Relaxed structures: In(101) on BaO-ended BaZrO3(001) (cubic perovskite structure)

The metal film is strained to fit the substrate, and the learned potential PET-MAD placed it. DFT then relaxed the substrate's upper half and the film's two nearest planes, with the rest of the film rigid.

The substrate's slab alone (14 Ba, 42 O and 14 Zr atoms), relaxed in r2SCAN+rVV10:
70
Lattice="4.1933 4.1933 0 -16.7731 12.5798 0 0 0 28.3888" pbc="T T F"
Zr -2.096 2.097 5.516
O 0 2.097 5.503
Zr 2.097 2.097 5.516
O -2.097 4.193 5.5
O 2.096 4.193 5.5
O -8.387 6.29 5.503
Zr -6.29 6.29 5.516
O -4.194 6.29 5.503
Zr -2.096 6.29 5.516
O 0 6.29 5.503
O -10.483 8.386 5.5
O -6.29 8.386 5.5
O -2.097 8.386 5.5
O -12.58 10.483 5.503
Zr -10.483 10.483 5.516
O -8.387 10.483 5.503
Zr -6.29 10.483 5.516
O -14.677 12.58 5.5
O -10.483 12.58 5.5
O -12.58 14.676 5.503
Zr -10.483 14.677 5.516
Ba 0 0 7.491
O -2.097 2.097 7.491
O 2.097 2.097 7.491
Ba -4.193 4.193 7.491
Ba 0 4.193 7.491
O -6.29 6.29 7.491
O -2.097 6.29 7.491
Ba -8.387 8.387 7.491
Ba -4.193 8.387 7.491
O -10.483 10.483 7.491
O -6.29 10.483 7.491
Ba -12.58 12.58 7.491
Ba -8.387 12.58 7.491
O -10.483 14.677 7.491
O 0 2.1 9.642
O -2.097 4.193 9.636
O -4.195 6.292 9.645
O -10.483 8.385 9.646
O -6.293 8.386 9.642
O -12.58 10.483 9.639
O -8.388 10.485 9.649
O -4.194 10.481 9.643
O -14.675 12.58 9.64
O -12.579 14.682 9.648
Zr -2.1 2.092 9.67
Zr 2.092 2.092 9.672
O 2.102 4.194 9.651
Zr -6.292 6.287 9.67
Zr -2.099 6.287 9.67
O 0 6.29 9.651
O -2.095 8.386 9.651
Zr -10.486 10.481 9.671
Zr -6.292 10.48 9.669
O -10.484 12.58 9.653
Zr -10.487 14.672 9.669
Ba -4.195 4.183 11.549
Ba -8.394 8.371 11.549
Ba -4.209 8.376 11.549
Ba -8.39 12.572 11.549
Ba -12.605 16.735 11.545
Ba -0.03 4.165 11.551
Ba -12.605 12.555 11.551
O -2.072 2.133 11.692
O -6.288 6.308 11.691
O -2.098 6.282 11.691
O -10.488 10.481 11.691
O -6.279 10.486 11.691
O -14.655 14.693 11.692
O -10.461 14.708 11.692

The strained film alone (52 In atoms), relaxed in r2SCAN+rVV10:
52
Lattice="4.1933 4.1933 0 -16.7731 12.5798 0 0 0 28.3888" pbc="T T F"
In -10.111 10.288 14.391
In -5.826 6.419 14.596
In -12.229 12.326 14.65
In 0.774 4.094 14.696
In -7.757 8.562 14.718
In -1.255 6.288 14.846
In -8.865 13.274 14.801
In -14.291 14.395 14.795
In -3.661 4.488 14.883
In -3.688 8.524 14.933
In -6.278 11.217 14.89
In -11.222 15.573 14.877
In -1.584 2.251 14.987
In -8.458 7.147 17.444
In -10.94 9.178 17.352
In -13.395 11.203 17.422
In -10.298 12.323 17.372
In -15.659 13.617 17.42
In -0.666 3.873 17.538
In 2.384 4.531 17.471
In -5.993 5.124 17.486
In -2.851 6.223 17.538
In -5.329 8.319 17.489
In -7.803 10.366 17.468
In -12.524 14.551 17.457
In -3.759 2.902 17.588
In -0.202 2.038 20.073
In -2.46 4.295 20.073
In 0.766 5.263 20.073
In -4.718 6.553 20.073
In -1.492 7.521 20.073
In -10.201 7.844 20.073
In -6.976 8.811 20.073
In -3.75 9.779 20.073
In -12.459 10.102 20.073
In -9.234 11.069 20.073
In -14.717 12.36 20.073
In -11.492 13.327 20.073
In -13.75 15.585 20.073
In -2.166 2.332 22.773
In 1.06 3.3 22.773
In -4.424 4.59 22.773
In -1.198 5.557 22.773
In -6.682 6.848 22.773
In -3.456 7.815 22.773
In -8.939 9.106 22.773
In -5.714 10.073 22.773
In -11.197 11.364 22.773
In -7.972 12.331 22.773
In -16.681 12.654 22.773
In -13.455 13.622 22.773
In -10.23 14.589 22.773

The substrate's slab alone (14 Ba, 42 O and 14 Zr atoms), relaxed in r2SCAN+rVV10:
70
Lattice="4.1933 4.1933 0 -16.7731 12.5798 0 0 0 28.3888" pbc="T T F"
Zr -2.096 2.097 5.516
O 0 2.097 5.503
Zr 2.097 2.097 5.516
O -2.097 4.193 5.5
O 2.096 4.193 5.5
O -8.387 6.29 5.503
Zr -6.29 6.29 5.516
O -4.194 6.29 5.503
Zr -2.096 6.29 5.516
O 0 6.29 5.503
O -10.483 8.386 5.5
O -6.29 8.386 5.5
O -2.097 8.386 5.5
O -12.58 10.483 5.503
Zr -10.483 10.483 5.516
O -8.387 10.483 5.503
Zr -6.29 10.483 5.516
O -14.677 12.58 5.5
O -10.483 12.58 5.5
O -12.58 14.676 5.503
Zr -10.483 14.677 5.516
Ba 0 0 7.491
O -2.097 2.097 7.491
O 2.097 2.097 7.491
Ba -4.193 4.193 7.491
Ba 0 4.193 7.491
O -6.29 6.29 7.491
O -2.097 6.29 7.491
Ba -8.387 8.387 7.491
Ba -4.193 8.387 7.491
O -10.483 10.483 7.491
O -6.29 10.483 7.491
Ba -12.58 12.58 7.491
Ba -8.387 12.58 7.491
O -10.483 14.677 7.491
O 0 2.095 9.644
O -2.096 4.193 9.643
O 2.097 4.193 9.643
O -4.193 6.288 9.644
O 0 6.288 9.644
O -10.483 8.386 9.643
O -6.29 8.386 9.643
O -2.096 8.386 9.643
O -12.58 10.482 9.644
O -8.387 10.482 9.644
O -4.193 10.482 9.644
O -14.676 12.579 9.643
O -10.483 12.579 9.643
O -12.58 14.675 9.644
Zr -2.098 2.1 9.67
Zr 2.095 2.1 9.67
Zr -6.291 6.294 9.67
Zr -2.098 6.294 9.67
Zr -10.485 10.487 9.67
Zr -6.291 10.487 9.67
Zr -10.485 14.68 9.67
Ba -0.006 0.019 11.555
Ba -4.2 4.212 11.555
Ba -0.007 4.212 11.555
Ba -8.393 8.405 11.555
Ba -4.2 8.405 11.555
Ba -12.586 12.599 11.555
Ba -8.393 12.599 11.555
O -2.091 2.08 11.696
O -6.284 6.273 11.696
O -2.091 6.273 11.696
O -10.477 10.467 11.696
O -6.284 10.467 11.696
O -14.671 14.66 11.696
O -10.477 14.66 11.696

The strained film alone (52 In atoms), relaxed in r2SCAN+rVV10:
52
Lattice="4.1933 4.1933 0 -16.7731 12.5798 0 0 0 28.3888" pbc="T T F"
In -1.324 3.179 13.649
In 1.902 4.146 13.649
In -3.582 5.437 13.649
In -0.356 6.404 13.649
In -5.84 7.695 13.649
In -2.614 8.662 13.649
In -11.323 8.985 13.649
In -8.098 9.953 13.649
In -4.872 10.92 13.649
In -13.581 11.243 13.649
In -10.356 12.211 13.649
In -15.839 13.501 13.649
In -12.614 14.468 13.649
In -1.019 1.18 16.335
In -3.277 3.438 16.335
In -0.052 4.405 16.335
In -5.535 5.696 16.335
In -2.31 6.663 16.335
In -7.793 7.954 16.335
In -4.568 8.921 16.335
In -10.051 10.212 16.335
In -6.825 11.179 16.335
In -12.309 12.47 16.335
In -9.083 13.437 16.335
In -14.567 14.727 16.335
In -11.341 15.695 16.335
In 0.253 2.484 18.89
In -2.004 4.742 18.89
In 1.221 5.709 18.89
In -7.488 6.032 18.89
In -4.262 7 18.89
In -1.037 7.967 18.89
In -9.746 8.29 18.89
In -6.52 9.258 18.89
In -12.004 10.548 18.89
In -8.778 11.515 18.89
In -14.262 12.806 18.89
In -11.036 13.773 18.89
In -13.294 16.031 18.89
In -1.71 2.778 21.589
In 1.515 3.746 21.589
In -3.968 5.036 21.589
In -0.743 6.004 21.589
In -6.226 7.294 21.589
In -3 8.262 21.589
In -8.484 9.552 21.589
In -5.258 10.52 21.589
In -13.967 10.842 21.589
In -10.742 11.81 21.589
In -7.516 12.777 21.589
In -16.225 13.1 21.589
In -13 14.068 21.589
